Relaxed structures from a DFT study of one Li atom on free-standing pristine monolayer 1H-TaS2

They can include metastable forms and reference structures, such as a clean host or a free molecule. Learned potentials proposed many of the starting structures, and made any amorphous part.

A slab (LiS32Ta16), relaxed in rev-vdW-DF2:
49
Lattice="13.3021 0 0 -6.6511 11.52 0 0 0 17" pbc="T T F"
S 4.998 0.957 6.24
S -0.003 3.85 6.231
S 6.654 3.839 6.224
S 1.659 6.72 6.246
S 8.319 6.711 6.24
S -3.317 9.596 6.226
S 3.317 9.599 6.232
S 1.661 0.967 6.283
S 8.304 0.962 6.256
S 11.631 0.962 6.266
S 3.322 3.85 6.255
S 9.967 3.848 6.25
S -1.67 6.72 6.256
S 4.98 6.718 6.26
S -0.006 9.606 6.251
S 6.642 9.599 6.278
Ta 3.371 1.924 7.809
Ta 9.961 1.934 7.811
Ta -0.015 1.956 7.798
Ta 6.637 1.951 7.812
Ta -1.66 4.785 7.81
Ta 1.652 4.795 7.809
Ta 5.025 4.773 7.811
Ta 8.286 4.794 7.813
Ta 6.674 7.647 7.809
Ta -3.345 7.696 7.81
Ta 0.002 7.683 7.81
Ta 3.319 7.692 7.809
Ta -4.947 10.531 7.798
Ta -1.682 10.566 7.81
Ta 1.671 10.556 7.81
Ta 4.954 10.551 7.798
S 1.673 0.971 9.367
S 5 0.957 9.385
S 8.302 0.962 9.37
S 11.622 0.968 9.384
S -0.002 3.846 9.387
S 6.653 3.84 9.403
S 3.323 3.851 9.368
S 9.967 3.85 9.376
S -1.67 6.72 9.366
S 1.661 6.719 9.374
S 4.979 6.716 9.364
S 8.321 6.709 9.385
S -3.32 9.598 9.393
S -0.006 9.606 9.371
S 3.32 9.6 9.387
S 6.645 9.586 9.372
Li -6.635 11.517 10.776

A slab (LiS32Ta16), relaxed in rev-vdW-DF2:
49
Lattice="13.3021 0 0 -6.6511 11.52 0 0 0 17" pbc="T T F"
S 1.676 0.949 6.229
S 4.986 0.959 6.24
S 8.313 0.952 6.219
S 11.618 0.953 6.245
S 3.329 3.844 6.209
S 6.644 3.849 6.242
S 9.974 3.842 6.205
S -0.007 3.862 6.237
S -1.659 6.72 6.221
S 1.656 6.725 6.238
S 4.99 6.715 6.232
S 8.303 6.718 6.25
S -3.328 9.602 6.234
S 0.003 9.6 6.205
S 3.314 9.603 6.23
S 6.65 9.595 6.209
Ta 0.01 1.919 7.738
Ta 3.329 1.949 7.783
Ta 6.674 1.918 7.791
Ta 9.942 1.952 7.784
Ta -1.704 4.806 7.784
Ta 1.696 4.792 7.783
Ta 4.966 4.796 7.798
Ta 8.34 4.775 7.798
Ta -3.309 7.671 7.792
Ta -0.016 7.705 7.79
Ta 3.339 7.681 7.792
Ta 6.635 7.703 7.798
Ta -5.008 10.537 7.783
Ta -1.635 10.536 7.79
Ta 5.004 10.521 7.783
Ta 1.641 10.558 7.79
S 4.981 0.962 9.339
S 11.632 0.96 9.336
S -0.005 3.846 9.343
S 1.656 6.719 9.343
S 8.305 6.719 9.345
S -3.333 9.605 9.346
S 1.664 0.957 9.35
S 8.318 0.956 9.362
S 3.323 3.84 9.375
S 6.644 3.846 9.352
S 9.98 3.838 9.38
S -1.659 6.713 9.361
S 4.988 6.716 9.363
S 0.003 9.6 9.378
S 3.32 9.607 9.351
S 6.65 9.602 9.376
Li -0.014 1.923 10.795

A slab (LiS32Ta16), relaxed in rev-vdW-DF2:
49
Lattice="13.3021 0 0 -6.6511 11.52 0 0 0 17" pbc="T T F"
S 1.658 1.019 6.247
S 4.99 1 6.211
S 11.636 0.996 6.205
S 0.007 3.885 6.214
S 3.316 3.889 6.223
S 6.655 3.882 6.228
S 9.963 3.881 6.237
S -1.663 6.759 6.243
S 1.664 6.753 6.205
S 4.98 6.761 6.24
S 8.31 6.752 6.21
S -3.31 9.635 6.225
S -0.004 9.64 6.23
S 3.328 9.636 6.216
S 6.627 9.635 6.231
S 8.309 1.006 6.253
Ta -4.987 10.583 7.737
Ta -0.049 1.979 7.782
Ta 3.367 1.974 7.781
Ta 6.622 1.968 7.795
Ta 10.015 1.954 7.796
Ta -1.651 4.809 7.789
Ta 4.99 4.821 7.79
Ta 1.654 4.854 7.788
Ta 8.306 4.855 7.796
Ta -3.352 7.706 7.78
Ta 0.036 7.71 7.787
Ta 3.293 7.723 7.789
Ta 6.673 7.701 7.782
Ta -1.652 10.621 7.781
Ta 1.679 10.579 7.79
Ta 4.962 10.624 7.783
S 1.659 1.004 9.329
S 8.31 1.005 9.338
S -1.669 6.762 9.333
S 4.985 6.764 9.338
S -3.323 9.639 9.35
S -0.01 9.643 9.347
S 6.641 9.641 9.346
S 4.984 0.997 9.37
S 11.642 0.994 9.376
S 0.006 3.878 9.363
S 3.316 3.882 9.354
S 6.653 3.882 9.363
S 9.966 3.882 9.353
S 1.663 6.754 9.375
S 8.311 6.759 9.371
S 3.333 9.639 9.362
Li -4.997 10.615 10.795

A slab (LiS32Ta16), relaxed in rev-vdW-DF2:
49
Lattice="13.3021 0 0 -6.6511 11.52 0 0 0 17" pbc="T T F"
S 1.668 0.954 6.224
S 8.309 0.955 6.226
S 3.334 3.839 6.238
S -1.662 6.723 6.227
S 4.99 6.717 6.224
S -3.334 9.602 6.25
S 0.003 9.601 6.238
S 6.657 9.595 6.237
S 4.984 0.965 6.257
S 11.633 0.959 6.279
S -0.004 3.846 6.273
S 6.64 3.843 6.252
S 9.976 3.842 6.26
S 1.661 6.728 6.258
S 8.306 6.727 6.258
S 3.316 9.599 6.25
Ta 0.042 1.901 7.795
Ta 3.3 1.926 7.806
Ta 6.675 1.916 7.807
Ta 9.936 1.916 7.797
Ta -1.674 4.835 7.797
Ta 1.696 4.798 7.805
Ta 4.977 4.826 7.809
Ta 8.306 4.798 7.807
Ta -3.306 7.67 7.807
Ta -0.018 7.683 7.806
Ta 3.361 7.668 7.808
Ta 6.618 7.682 7.809
Ta -1.654 10.546 7.806
Ta 5.002 10.52 7.805
Ta -5.002 10.573 7.806
Ta 1.658 10.571 7.806
S 11.636 0.945 9.365
S 1.666 0.956 9.389
S 4.984 0.965 9.358
S 8.311 0.956 9.388
S 3.336 3.839 9.38
S 6.637 3.843 9.367
S 9.963 3.849 9.387
S 0.01 3.851 9.372
S -1.662 6.722 9.388
S 1.663 6.729 9.36
S 4.989 6.718 9.396
S 8.305 6.729 9.361
S -3.334 9.602 9.365
S 0.003 9.6 9.376
S 3.316 9.597 9.367
S 6.658 9.594 9.381
Li -1.651 2.866 10.777

A slab (LiS32Ta16), relaxed in rev-vdW-DF2:
49
Lattice="13.3021 0 0 -6.6511 11.52 0 0 0 17" pbc="T T F"
S 1.7 0.971 6.209
S 5.015 0.98 6.241
S 8.331 0.967 6.219
S 0.029 3.869 6.218
S 3.365 3.865 6.219
S 6.669 3.868 6.213
S 10.013 3.88 6.221
S -1.633 6.74 6.216
S 5.019 6.731 6.218
S 8.344 6.745 6.241
S -3.302 9.625 6.212
S 0.031 9.623 6.216
S 3.348 9.62 6.217
S 6.694 9.621 6.209
S 11.681 0.976 6.252
S 1.696 6.74 6.253
Ta 9.983 1.954 7.737
Ta 0.083 1.957 7.779
Ta 3.328 1.955 7.787
Ta 6.692 1.965 7.778
Ta -1.613 4.828 7.78
Ta 1.704 4.785 7.793
Ta 5.019 4.822 7.793
Ta 8.328 4.801 7.779
Ta -3.273 7.719 7.785
Ta 0.013 7.711 7.788
Ta 3.394 7.71 7.793
Ta 6.655 7.718 7.787
Ta 5.03 10.528 7.778
Ta -4.956 10.581 7.785
Ta -1.637 10.553 7.785
Ta 1.698 10.562 7.779
S 5.02 0.984 9.33
S 11.671 0.981 9.321
S 1.695 6.741 9.333
S 8.343 6.739 9.33
S 1.695 0.974 9.363
S 8.341 0.975 9.353
S 0.024 3.864 9.359
S 3.365 3.863 9.366
S 6.675 3.864 9.362
S 10.011 3.867 9.353
S -1.634 6.734 9.357
S 5.022 6.733 9.367
S -3.302 9.626 9.362
S 0.036 9.626 9.357
S 3.35 9.626 9.359
S 6.688 9.623 9.362
Li 10.032 1.928 10.791

A slab (LiS32Ta16), relaxed in rev-vdW-DF2:
49
Lattice="13.3021 0 0 -6.6511 11.52 0 0 0 17" pbc="T T F"
Li -0.05 1.94 6.204
S 8.284 0.975 7.636
S 3.289 3.861 7.629
S 6.61 3.866 7.649
S 9.948 3.857 7.622
S -1.691 6.734 7.638
S 4.953 6.738 7.638
S -0.03 9.62 7.623
S 3.286 9.626 7.647
S 6.616 9.624 7.628
S 1.629 0.978 7.652
S 4.948 0.983 7.663
S 11.599 0.981 7.665
S -0.039 3.865 7.658
S 1.623 6.74 7.657
S 8.272 6.739 7.657
S -3.366 9.626 7.655
Ta 6.645 1.936 9.209
Ta 3.296 1.967 9.219
Ta 9.905 1.968 9.217
Ta -1.736 4.829 9.217
Ta 1.659 4.818 9.218
Ta 4.935 4.82 9.203
Ta 8.307 4.793 9.202
Ta -3.338 7.691 9.209
Ta -0.049 7.726 9.211
Ta 3.304 7.705 9.209
Ta 6.6 7.722 9.203
Ta 4.964 10.543 9.217
Ta -5.04 10.559 9.218
Ta -1.666 10.555 9.211
Ta 1.609 10.579 9.21
Ta -0.026 1.94 9.264
S 8.271 6.739 10.749
S 1.642 0.97 10.773
S 4.953 0.979 10.76
S 8.279 0.971 10.785
S 11.584 0.973 10.758
S -0.04 3.881 10.764
S 3.295 3.865 10.789
S 6.61 3.868 10.758
S 9.942 3.861 10.794
S -1.691 6.74 10.781
S 1.623 6.747 10.764
S 4.955 6.737 10.769
S -3.361 9.623 10.766
S -0.029 9.62 10.796
S 3.281 9.623 10.773
S 6.616 9.617 10.789

A slab (LiS32Ta16), relaxed in rev-vdW-DF2:
49
Lattice="13.3021 0 0 -6.6511 11.52 0 0 0 17" pbc="T T F"
S 1.696 0.986 6.218
S 5.033 0.983 6.225
S 8.339 0.983 6.207
S 11.676 1 6.226
S 6.686 3.849 6.222
S 0.029 3.86 6.22
S 10.013 3.861 6.236
S -1.632 6.741 6.207
S 1.695 6.743 6.223
S 5.015 6.736 6.218
S 8.362 6.737 6.215
S -3.284 9.609 6.213
S 0.035 9.617 6.237
S 3.342 9.608 6.223
S 3.362 3.859 6.254
S 6.698 9.613 6.251
Ta 5.002 10.588 7.736
Ta 0.058 1.946 7.78
Ta 3.372 1.905 7.795
Ta 6.701 1.934 7.796
Ta 9.982 1.925 7.781
Ta -1.617 4.842 7.787
Ta 1.68 4.826 7.79
Ta 5.062 4.826 7.795
Ta 8.332 4.826 7.789
Ta 6.697 7.646 7.78
Ta -3.28 7.695 7.787
Ta 0.017 7.679 7.787
Ta 3.369 7.68 7.78
Ta -4.9 10.595 7.78
Ta -1.644 10.587 7.789
Ta 1.697 10.608 7.781
S 11.675 0.985 9.348
S 3.362 3.86 9.336
S 10.013 3.855 9.338
S 0.04 9.62 9.339
S 6.688 9.618 9.323
S 1.69 0.982 9.361
S 5.032 0.981 9.364
S 8.346 0.98 9.373
S 0.029 3.854 9.356
S 6.688 3.851 9.367
S -1.633 6.741 9.37
S 1.7 6.746 9.353
S 5.016 6.744 9.36
S 8.356 6.74 9.359
S -3.289 9.613 9.362
S 3.355 9.615 9.351
Li 5.041 10.571 10.793
